Relaxed crystal structures

AsTeCl (P63mc), relaxed in r2SCAN+rVV10:
{"group": "P6_3mc", "cell": {"a": 3.884, "c": 12.39}, "sites": [["Te", "2a", 0, 0, 0], ["As", "2b", "1/3", "2/3", 0.1289], ["Cl", "2b", "1/3", "2/3", 0.7616]]}

TeS2 (P21212), relaxed in r2SCAN+rVV10:
{"group": "P2_12_12", "cell": {"a": 8.245, "b": 4.844, "c": 4.096}, "sites": [["Te", "2a", 0, 0, 0.083], ["S", "4c", 0.0942, 0.357, 0.4692]]}

AsTeCl (F-43m), relaxed in r2SCAN+rVV10:
{"group": "F-43m", "cell": {"a": 11.021}, "sites": [["As", "16e", 0.1223, 0.1223, 0.1223], ["Te", "16e", 0.874, 0.874, 0.874], ["Cl", "16e", 0.378, 0.378, 0.378]]}

TeS2 (P31), no spin, relaxed in r2SCAN+rVV10:
{"group": "P3_1", "cell": {"a": 7.657, "c": 4.959}, "sites": [["Te", "3a", 0.241, 0.8235, 0], ["S", "3a", 0.4581, 0.0652, 0.3476], ["S", "3a", 0.2695, 0.068, 0.6422]]}

TeS2 (C2/m), relaxed in r2SCAN+rVV10:
{"group": "C2/m", "cell": {"a": 9.301, "b": 8.588, "c": 4.349, "beta": 107.8}, "sites": [["Te", "4i", 0.2511, 0, 0.0272], ["S", "8j", 0.1014, 0.2045, 0.1846]]}

Te2Se4 (C2/m), relaxed in r2SCAN+rVV10:
{"group": "C2/m", "cell": {"a": 10.443, "b": 8.015, "c": 4.524, "beta": 105.14}, "sites": [["Te", "4i", 0.2383, 0, 0.0261], ["Se", "8j", 0.0976, 0.2386, 0.2052]]}

TeS2 (Cmc21), no spin, relaxed in r2SCAN+rVV10:
{"group": "Cmc2_1", "cell": {"a": 8.392, "b": 9.343, "c": 8.307}, "sites": [["Te", "4a", 0, 0.3664, 0.013], ["Te", "4a", 0, 0.8759, 0.9967], ["S", "8b", 0.2117, 0.1956, 0.0955], ["S", "8b", 0.21, 0.0462, 0.9102]]}

TeS2 (Cmc21), relaxed in rev-vdW-DF2:
{"group": "Cmc2_1", "cell": {"a": 7.889, "b": 9.591, "c": 8.283}, "sites": [["Te", "4a", 0, 0.3666, 0.013], ["Te", "4a", 0, 0.8776, 0.9993], ["S", "8b", 0.2325, 0.1928, 0.1025], ["S", "8b", 0.2314, 0.0511, 0.908]]}

SbTeCl (F-43m), relaxed in rev-vdW-DF2:
{"group": "F-43m", "cell": {"a": 11.634}, "sites": [["Sb", "16e", 0.123, 0.123, 0.123], ["Te", "16e", 0.8691, 0.8691, 0.8691], ["Cl", "16e", 0.377, 0.377, 0.377]]}

TeS2 (Ama2), no spin, relaxed in r2SCAN+rVV10:
{"group": "Ama2", "cell": {"a": 9.039, "b": 9.748, "c": 4.071}, "sites": [["Te", "4b", 0.25, 0.1026, 0], ["S", "8c", 0.0372, 0.1007, 0.3748]]}

TeS2 (Ama2), relaxed in r2SCAN+rVV10:
{"group": "Ama2", "cell": {"a": 18.291, "b": 9.537, "c": 4.073}, "sites": [["Te", "4a", 0, 0, -0.0254], ["Te", "4b", 0.25, 0.1836, 0], ["S", "8c", 0.1041, -0.0207, 0.3551], ["S", "8c", 0.1449, 0.182, 0.3759]]}

Te2Se4 (Ama2), relaxed in r2SCAN+rVV10:
{"group": "Ama2", "cell": {"a": 9.428, "b": 10.489, "c": 4.083}, "sites": [["Te", "4b", 0.25, 0.1051, 0], ["Se", "8c", 0.0348, 0.1086, 0.4019]]}
